Relaxed structures from a DFT study of these cases:
- rutile TiO2 with 1 Mg for Ti and 1 O vacancy in 12 formula units; lowest arrangement found, stress-free
- anatase TiO2 with 1 Mg for Ti and 1 O vacancy in 12 formula units; lowest arrangement found, stress-free
- α-PbO2-type TiO2 with 1 Mg for Ti and 1 O vacancy in 12 formula units; lowest arrangement found, stress-free

They can include metastable forms, forms that only their symmetry keeps from distorting, and reference structures, such as a clean host or a free molecule. Many lattices were held, and may come from another functional. Learned potentials proposed many of the starting structures, and made any amorphous part.

A crystal, started in the rutile structure (MgTi11O23), loosely relaxed in PBEsol with the lattice free:
{"group": "Pm", "cell": {"a": 6.593, "b": 6.444, "c": 8.878, "beta": 90.0}, "sites": [["Mg", "1b", 0.5024, 0.5, 0.6669], ["O", "1a", 0.1915, 0, 0.4979], ["O", "1a", 0.1919, 0, 0.1668], ["O", "1a", 0.192, 0, 0.8358], ["O", "1a", 0.8027, 0, 0.167], ["O", "1a", 0.8042, 0, 0.4987], ["O", "1a", 0.8045, 0, 0.8349], ["O", "1b", 0.3029, 0.5, 0.4899], ["O", "1b", 0.3029, 0.5, 0.8439], ["O", "1b", 0.665, 0.5, 0.1669], ["O", "1b", 0.7127, 0.5, 0.4973], ["O", "1b", 0.7127, 0.5, 0.8364], ["O", "2c", 0.0037, 0.3075, 0.009], ["O", "2c", 0.0038, 0.3076, 0.3247], ["O", "2c", 0.0083, 0.3056, 0.6668], ["O", "2c", 0.4953, 0.2002, 0.3304], ["O", "2c", 0.4956, 0.189, 0.6668], ["O", "2c", 0.4956, 0.2002, 0.0035], ["Ti", "1a", 0.0086, 0, 0.3316], ["Ti", "1a", 0.01, 0, 0.0004], ["Ti", "1a", 0.4866, 0, 0.5053], ["Ti", "1a", 0.4885, 0, 0.8276], ["Ti", "1a", 0.514, 0, 0.1666], ["Ti", "1a", 0.9767, 0, 0.6661], ["Ti", "1b", 0.0237, 0.5, 0.8343], ["Ti", "1b", 0.0237, 0.5, 0.4992], ["Ti", "1b", 0.5251, 0.5, 0.3613], ["Ti", "1b", 0.5251, 0.5, 0.9725], ["Ti", "1b", 0.9411, 0.5, 0.1668]]}

A crystal, started in the rutile structure (MgTi11O23), relaxed in PBEsol with the lattice free:
{"group": "Pm", "cell": {"a": 6.571, "b": 6.451, "c": 8.879, "beta": 90.06}, "sites": [["Mg", "1a", 0.4903, 0, 0.1549], ["O", "1a", 0.29, 0, 0.9859], ["O", "1a", 0.2924, 0, 0.6722], ["O", "1a", 0.3307, 0, 0.3396], ["O", "1a", 0.6903, 0, 0.6656], ["O", "1a", 0.702, 0, 0.9912], ["O", "1b", 0.1985, 0.5, 0.6628], ["O", "1b", 0.2003, 0.5, 0.3317], ["O", "1b", 0.201, 0.5, 0.9997], ["O", "1b", 0.8082, 0.5, 0.663], ["O", "1b", 0.8114, 0.5, 0.3324], ["O", "1b", 0.8135, 0.5, 0.9992], ["O", "2c", 0.5047, 0.3045, 0.8301], ["O", "2c", 0.5082, 0.298, 0.4975], ["O", "2c", 0.5112, 0.308, 0.1679], ["O", "2c", 0.9951, 0.1961, 0.8281], ["O", "2c", 0.9953, 0.1919, 0.4922], ["O", "2c", 0.9992, 0.1913, 0.1716], ["Ti", "1a", 0.0605, 0, 0.3342], ["Ti", "1a", 0.4738, 0, 0.5291], ["Ti", "1a", 0.496, 0, 0.8505], ["Ti", "1a", 0.9753, 0, 0.6671], ["Ti", "1a", 0.9921, 0, 0.0004], ["Ti", "1b", 0.0197, 0.5, 0.8395], ["Ti", "1b", 0.4939, 0.5, 0.3339], ["Ti", "1b", 0.5103, 0.5, 0.6733], ["Ti", "1b", 0.5139, 0.5, 0.0115], ["Ti", "1b", 0.9961, 0.5, 0.5059], ["Ti", "1b", 0.9964, 0.5, 0.1736]]}

A crystal, started in the rutile structure (MgTi11O23), relaxed in r2SCAN+rVV10 with the lattice free:
{"group": "Pm", "cell": {"a": 6.552, "b": 6.441, "c": 8.902, "beta": 90.02}, "sites": [["Mg", "1a", 0.4906, 0, 0.1558], ["O", "1a", 0.2903, 0, 0.9885], ["O", "1a", 0.2928, 0, 0.6722], ["O", "1a", 0.3308, 0, 0.3398], ["O", "1a", 0.6907, 0, 0.6673], ["O", "1a", 0.701, 0, 0.9927], ["O", "1b", 0.1993, 0.5, 0.6631], ["O", "1b", 0.1995, 0.5, 0.0005], ["O", "1b", 0.1998, 0.5, 0.3335], ["O", "1b", 0.8099, 0.5, 0.6641], ["O", "1b", 0.8109, 0.5, 0.3329], ["O", "1b", 0.8122, 0.5, 0.9999], ["O", "2c", 0.5041, 0.3047, 0.8313], ["O", "2c", 0.5097, 0.2979, 0.4988], ["O", "2c", 0.5102, 0.3076, 0.1686], ["O", "2c", 0.9945, 0.1916, 0.4927], ["O", "2c", 0.9953, 0.1962, 0.829], ["O", "2c", 0.9983, 0.1917, 0.1724], ["Ti", "1a", 0.0599, 0, 0.3335], ["Ti", "1a", 0.4747, 0, 0.5289], ["Ti", "1a", 0.4951, 0, 0.8514], ["Ti", "1a", 0.9754, 0, 0.6667], ["Ti", "1a", 0.9914, 0, 0.9996], ["Ti", "1b", 0.0209, 0.5, 0.8341], ["Ti", "1b", 0.4954, 0.5, 0.3317], ["Ti", "1b", 0.5115, 0.5, 0.0098], ["Ti", "1b", 0.5144, 0.5, 0.6717], ["Ti", "1b", 0.9946, 0.5, 0.1683], ["Ti", "1b", 0.9984, 0.5, 0.5004]]}

A crystal, started in the rutile structure (MgTi11O23), relaxed in LDA with the lattice free:
{"group": "Pm", "cell": {"a": 6.503, "b": 6.395, "c": 8.81, "beta": 90.03}, "sites": [["Mg", "1a", 0.4911, 0, 0.1554], ["O", "1a", 0.2892, 0, 0.9876], ["O", "1a", 0.2912, 0, 0.6732], ["O", "1a", 0.331, 0, 0.3397], ["O", "1a", 0.6899, 0, 0.6673], ["O", "1a", 0.7019, 0, 0.9922], ["O", "1b", 0.1997, 0.5, 0.6628], ["O", "1b", 0.2002, 0.5, 0.0007], ["O", "1b", 0.2003, 0.5, 0.333], ["O", "1b", 0.8091, 0.5, 0.6643], ["O", "1b", 0.8105, 0.5, 0.3328], ["O", "1b", 0.8122, 0.5, 0.9992], ["O", "2c", 0.504, 0.3045, 0.8311], ["O", "2c", 0.5091, 0.2977, 0.4987], ["O", "2c", 0.5106, 0.3074, 0.1682], ["O", "2c", 0.9944, 0.1921, 0.4927], ["O", "2c", 0.9951, 0.1964, 0.8288], ["O", "2c", 0.9983, 0.192, 0.1723], ["Ti", "1a", 0.0596, 0, 0.3338], ["Ti", "1a", 0.4739, 0, 0.5292], ["Ti", "1a", 0.4963, 0, 0.8507], ["Ti", "1a", 0.9763, 0, 0.6667], ["Ti", "1a", 0.9928, 0, 0.0003], ["Ti", "1b", 0.016, 0.5, 0.8362], ["Ti", "1b", 0.4994, 0.5, 0.3313], ["Ti", "1b", 0.5105, 0.5, 0.6708], ["Ti", "1b", 0.5115, 0.5, 0.0085], ["Ti", "1b", 0.9989, 0.5, 0.5024], ["Ti", "1b", 0.9992, 0.5, 0.1703]]}

A crystal, started in the columbite structure (1 Mg, 23 O and 11 Ti atoms), loosely relaxed in PBEsol with the lattice free:
35
Lattice="4.543 -0.0586 -4.9011 4.4953 5.458 0.0214 4.6424 -5.5607 4.9275" pbc="T T T"
Ti 4.503 0.924 -3.691
Ti 6.636 3.784 -3.525
O 5.846 2.066 -2.909
O 5.609 -0.688 -2.842
O 3.482 0.639 -2.083
O 8.081 0.592 -2.064
O 7.81 3.341 -2.074
O 7.922 -2.164 -2.049
Ti 6.856 1.73 -1.274
Ti 4.62 -1.01 -1.194
Ti 11.373 1.696 -1.19
Ti 9.149 -1.146 -1.078
O 5.776 -2.171 -0.501
O 10.161 0.538 -0.353
O 5.579 0.635 -0.388
O 1.05 0.667 -0.37
O 5.734 3.368 -0.36
O 10.448 -2.275 -0.297
O 7.973 -3.531 0.365
O 8.131 -0.692 0.396
O 3.539 -0.626 0.424
O 7.845 2.068 0.367
O 12.642 -0.821 0.488
Mg 6.9 -1.986 1.227
Ti 2.246 -1.79 1.226
Ti 8.935 0.833 1.177
Ti 4.811 0.579 1.406
O 5.768 -3.502 2.035
O 5.822 2.042 2.036
O 5.673 -0.722 2.188
O 10.123 -0.688 2.154
O 8.039 0.559 2.874
O 7.948 -2.293 3.08
Ti 6.74 -3.805 3.464
Ti 9.07 -1.073 3.79

A crystal, started in the columbite structure (1 Mg, 23 O and 11 Ti atoms), loosely relaxed in PBEsol with the lattice free:
35
Lattice="4.5286 -0.031 -4.8833 4.5205 5.4854 0.0271 4.6368 -5.5573 4.9483" pbc="T T T"
Mg 4.459 1.042 -3.794
Ti 6.792 3.669 -3.603
O 5.638 -0.751 -2.788
O 5.879 2.103 -2.801
O 8.108 0.561 -2.06
O 3.422 0.701 -2.092
O 7.864 -2.179 -2.009
O 7.891 3.378 -2.019
Ti 4.352 -0.626 -1.402
Ti 11.531 1.59 -1.322
Ti 6.851 1.773 -1.29
Ti 9.143 -1.012 -1.231
O 1.073 0.618 -0.505
O 5.637 0.563 -0.413
O 10.179 0.591 -0.416
O 10.373 -2.193 -0.348
O 5.825 3.335 -0.346
O 7.655 -3.284 0.286
O 12.659 -0.789 0.395
O 3.597 -0.728 0.379
O 8.126 -0.697 0.403
O 3.352 2.03 0.365
O 7.968 2.047 0.417
Ti 4.582 0.915 1.206
Ti 9.183 0.915 1.167
Ti 2.306 -1.809 1.258
Ti 7.067 -1.857 1.433
O 5.656 -0.725 2.046
O 5.851 -3.406 2.063
O 10.235 -0.735 2.077
O 5.834 2.044 2.081
O 8.166 0.499 2.834
O 8.03 -2.183 2.886
Ti 6.807 -3.688 3.774
Ti 9.284 -1.014 3.837

A crystal, started in the columbite structure (1 Mg, 23 O and 11 Ti atoms), loosely relaxed in PBEsol with the lattice free:
35
Lattice="4.5402 -0.0539 -4.9141 4.4813 5.4639 0.0058 4.6121 -5.567 4.9204" pbc="T T T"
Ti 6.643 3.677 -3.679
Ti 4.523 0.752 -3.526
O 5.57 -0.733 -2.803
O 5.747 2.043 -2.835
O 7.778 -2.26 -2.078
O 8.047 0.588 -2.115
O 3.465 0.654 -2.019
O 7.802 3.344 -2.009
Ti 11.314 1.624 -1.306
Ti 6.84 1.721 -1.27
Ti 4.577 -1.044 -1.142
Mg 8.938 -1 -1.081
O 1.017 0.63 -0.375
O 5.56 0.608 -0.366
O 5.71 3.35 -0.368
O 5.802 -2.165 -0.348
O 10.355 -2.24 -0.344
O 10.092 0.568 -0.345
O 7.97 -3.539 0.374
O 12.59 -0.791 0.448
O 7.815 2.043 0.399
O 3.24 2.167 0.372
O 3.601 -0.688 0.526
O 7.928 -0.679 0.586
Ti 7.072 -2.193 1.132
Ti 4.367 1.043 1.102
Ti 9.003 0.828 1.203
Ti 2.324 -1.891 1.296
O 5.726 1.95 2.046
O 5.752 -3.391 2.081
O 10.106 -0.728 2.106
O 7.835 -2.142 2.869
O 7.999 0.547 2.897
Ti 6.69 -3.694 3.709
Ti 9.127 -1.066 3.772

A crystal, started in the columbite structure (1 Mg, 23 O and 11 Ti atoms), relaxed in PBEsol with the lattice free:
35
Lattice="4.5487 -0.0284 -4.9314 4.4885 5.4765 -0.024 4.5543 -5.5524 4.9049" pbc="T T T"
Ti 4.556 0.952 -3.713
Ti 6.811 3.66 -3.648
O 5.752 2.058 -2.97
O 5.628 -0.662 -2.844
O 3.514 0.595 -2.076
O 7.878 3.313 -2.118
O 7.821 -2.101 -2.031
Ti 4.59 -1.027 -1.286
Ti 11.298 1.711 -1.269
Mg 6.681 1.996 -1.208
Ti 9.174 -1.169 -1.119
O 9.94 0.571 -0.543
O 10.352 -2.263 -0.412
O 5.753 -2.172 -0.397
O 5.622 0.543 -0.444
O 1.014 0.657 -0.421
O 5.669 3.458 -0.342
O 12.526 -0.758 0.336
O 7.818 -3.474 0.369
O 3.515 -0.659 0.422
O 8.003 -0.738 0.367
O 3.323 2.022 0.375
O 7.823 2.085 0.464
Ti 4.685 0.87 0.98
Ti 2.295 -1.82 1.243
Ti 8.962 0.905 1.174
Ti 6.738 -1.87 1.261
O 5.775 -3.468 2.041
O 10.106 -0.762 2.027
O 5.714 2.043 2.043
O 5.473 -0.686 2.091
O 7.813 -2.175 2.829
O 7.972 0.604 2.819
Ti 6.872 -3.827 3.656
Ti 9.058 -1.007 3.668

A crystal, started in the columbite structure (1 Mg, 23 O and 11 Ti atoms), loosely relaxed in r2SCAN+rVV10 with the lattice free:
35
Lattice="4.5452 -0.0261 -4.934 4.4894 5.4783 -0.0226 4.5484 -5.5474 4.9078" pbc="T T T"
Ti 4.558 0.957 -3.711
Ti 6.811 3.66 -3.646
O 5.749 2.062 -2.958
O 5.627 -0.656 -2.845
O 3.508 0.593 -2.078
O 7.875 3.311 -2.112
O 7.819 -2.1 -2.037
Ti 4.585 -1.025 -1.286
Ti 11.291 1.716 -1.271
Mg 6.681 1.994 -1.206
Ti 9.167 -1.162 -1.126
O 9.938 0.576 -0.539
O 10.337 -2.256 -0.407
O 5.744 -2.171 -0.394
O 5.62 0.549 -0.441
O 1.017 0.651 -0.418
O 5.669 3.449 -0.346
O 12.514 -0.746 0.339
O 7.814 -3.462 0.369
O 3.507 -0.651 0.418
O 7.994 -0.727 0.363
O 3.321 2.029 0.376
O 7.819 2.09 0.457
Ti 4.685 0.878 0.984
Ti 2.294 -1.817 1.237
Ti 8.958 0.913 1.176
Ti 6.74 -1.866 1.256
O 5.763 -3.458 2.047
O 10.1 -0.751 2.03
O 5.709 2.053 2.049
O 5.473 -0.677 2.091
O 7.81 -2.173 2.83
O 7.965 0.604 2.821
Ti 6.862 -3.822 3.66
Ti 9.051 -1.004 3.674

A crystal, started in the columbite structure (1 Mg, 23 O and 11 Ti atoms), loosely relaxed in LDA with the lattice free:
35
Lattice="4.5106 -0.0242 -4.8913 4.4594 5.4247 -0.0203 4.5151 -5.4888 4.8684" pbc="T T T"
Ti 4.521 0.936 -3.678
Ti 6.765 3.618 -3.618
O 5.709 2.043 -2.938
O 5.575 -0.649 -2.824
O 3.484 0.584 -2.056
O 7.822 3.277 -2.096
O 7.755 -2.072 -2.011
Ti 4.545 -1.007 -1.271
Ti 11.212 1.714 -1.248
Mg 6.636 1.976 -1.196
Ti 9.099 -1.143 -1.111
O 9.868 0.575 -0.532
O 10.27 -2.231 -0.403
O 5.706 -2.148 -0.389
O 5.584 0.54 -0.441
O 1.008 0.649 -0.416
O 5.628 3.422 -0.337
O 12.428 -0.733 0.339
O 7.753 -3.422 0.377
O 7.937 -0.717 0.366
O 3.49 -0.643 0.417
O 3.296 2.015 0.378
O 7.763 2.074 0.462
Ti 4.652 0.87 0.977
Ti 2.274 -1.806 1.228
Ti 6.687 -1.843 1.25
Ti 8.901 0.898 1.171
O 5.724 -3.422 2.032
O 10.022 -0.736 2.01
O 5.675 2.033 2.033
O 5.424 -0.665 2.077
O 7.75 -2.146 2.811
O 7.915 0.604 2.803
Ti 6.81 -3.774 3.631
Ti 8.985 -0.982 3.637
